Relaxed point defects in PtGe2 (Pnnm)

Each is one defect in a periodic cell, named by the atoms that it adds and removes. Nearby atoms may have rearranged, and its site needn't be the most stable one. Unless it was free, the lattice is the bulk crystal's, which may come from another functional.

Ag in place of one Pt atom (AgGe32Pt15), relaxed in r2SCAN:
48
Lattice="-5.7629 -6.2267 5.9234 5.7629 -6.2267 5.9234 5.7629 6.2267 5.9234" pbc="T T T"
Ag 0 0 0
Ge -0.961 -2.311 2.939
Pt 0 0 2.958
Pt -2.863 -3.095 4.433
Pt 2.867 -3.109 4.439
Ge 1.9 -0.788 4.436
Ge 3.847 0.78 4.434
Pt 0 -6.227 5.923
Ge 0.965 -3.903 5.923
Ge -0.964 -2.316 5.923
Ge 4.756 -2.308 5.923
Pt 0 0 5.923
Pt 5.763 0 5.923
Ge 4.767 3.795 5.923
Ge -3.798 -7.017 7.428
Ge 1.896 -7.04 7.404
Ge -1.896 -5.413 7.404
Ge 3.798 -5.436 7.428
Pt -2.863 -3.095 7.413
Pt 2.867 -3.109 7.408
Ge 1.9 -0.788 7.41
Ge 3.847 0.78 7.412
Ge -0.965 -8.548 8.892
Pt 0 -6.227 8.884
Ge 0.965 -3.905 8.892
Ge 6.724 -3.915 8.862
Ge -0.961 -2.311 8.908
Ge 4.798 -2.322 8.879
Pt 0 0 8.888
Pt 5.763 0 8.886
Ge 6.728 2.322 8.879
Ge 1.965 -0.791 10.342
Ge 9.561 0.791 10.342
Ge 1.916 -7.006 10.358
Ge 3.863 -5.439 10.36
Pt 2.896 -3.118 10.362
Pt 8.626 -3.132 10.357
Ge 7.659 -0.813 10.366
Ge 3.867 0.813 10.366
Ge 0.996 -10.021 11.847
Ge 1.007 -3.919 11.847
Ge 6.727 -3.91 11.847
Ge 4.798 -2.324 11.847
Ge 1.916 -7.006 13.336
Ge 3.863 -5.439 13.334
Pt 2.896 -3.118 13.331
Pt 8.626 -3.132 13.337
Ge 6.724 -3.915 14.832

Ag in place of one Ge atom (AgGe31Pt16), relaxed in r2SCAN:
48
Lattice="-5.7629 -6.2267 5.9234 5.7629 -6.2267 5.9234 5.7629 6.2267 5.9234" pbc="T T T"
Ge -0.919 -2.313 2.889
Pt 0.013 0.007 2.857
Pt -2.746 -3.051 4.337
Pt 2.844 -3.125 4.418
Ge 1.877 -0.793 4.412
Ge 3.822 0.773 4.425
Pt 0.007 -6.224 5.923
Ge 0.964 -3.903 5.923
Ge -0.973 -2.332 5.923
Ge 4.624 -2.198 5.923
Pt 0.009 -0.011 5.923
Pt 5.763 0.024 5.923
Ge 4.754 3.802 5.923
Pt 5.671 6.094 5.923
Ge -3.812 -7.002 7.37
Ge 1.876 -7.039 7.42
Ge 3.81 -5.465 7.397
Ge -1.882 -5.397 7.401
Pt 2.844 -3.125 7.429
Ge 1.877 -0.793 7.435
Ge 3.822 0.773 7.421
Pt -2.746 -3.051 7.509
Ge 6.727 -3.897 8.761
Pt 5.762 -0.007 8.842
Ge 6.741 2.297 8.845
Ge -0.961 -8.549 8.892
Pt 0 -6.234 8.928
Ge 0.979 -3.93 8.926
Ge 4.802 -2.322 8.878
Ge -0.919 -2.313 8.957
Pt 0.013 0.007 8.99
Ge 3.898 -5.436 10.348
Ge 1.945 -7.009 10.363
Pt 2.918 -3.11 10.37
Pt 8.588 -3.142 10.377
Ge 1.951 -0.775 10.4
Ge 7.639 -0.812 10.35
Ge 3.881 0.83 10.369
Ge 9.573 0.761 10.374
Ag 0.905 -10.032 11.847
Ge 1.016 -3.905 11.847
Ge 6.708 -3.922 11.847
Ge 4.809 -2.319 11.847
Ge 1.945 -7.009 13.331
Ge 3.898 -5.436 13.345
Pt 2.918 -3.11 13.323
Pt 8.588 -3.142 13.316
Ge 6.727 -3.897 14.933
